Relaxed crystal structures

CsAgZrTe3 (P21/m), relaxed in r2SCAN+rVV10:
{"group": "P2_1/m", "cell": {"a": 9.547, "b": 4.256, "c": 10.951, "beta": 113.59}, "sites": [["Cs", "2e", 0.2495, 0.25, 0.2251], ["Ag", "2e", 0.4252, 0.25, 0.8988], ["Zr", "2e", 0.8034, 0.25, 0.3363], ["Te", "2e", 0.3915, 0.25, 0.6336], ["Te", "2e", 0.7501, 0.25, 0.0624], ["Te", "2e", 0.9686, 0.25, 0.6314]]}

CsAgZrTe3 (Cmcm), relaxed in r2SCAN+rVV10:
{"group": "Cmcm", "cell": {"a": 4.23, "b": 16.775, "c": 11.196}, "sites": [["Cs", "4c", 0, 0.752, 0.25], ["Ag", "4c", 0, 0.458, 0.25], ["Zr", "4a", 0, 0, 0], ["Te", "4c", 0, 0.0638, 0.25], ["Te", "8f", 0, 0.3795, 0.0366]]}

AgCuZnSnTe4 (I-4), relaxed in r2SCAN+rVV10:
{"group": "I-4", "cell": {"a": 6.198, "c": 12.423}, "sites": [["Ag", "2a", 0, 0, 0], ["Cu", "2b", 0, 0, 0.5], ["Zn", "2c", 0, 0.5, 0.25], ["Sn", "2d", 0, 0.5, 0.75], ["Te", "8g", 0.2263, 0.2468, 0.3807]]}
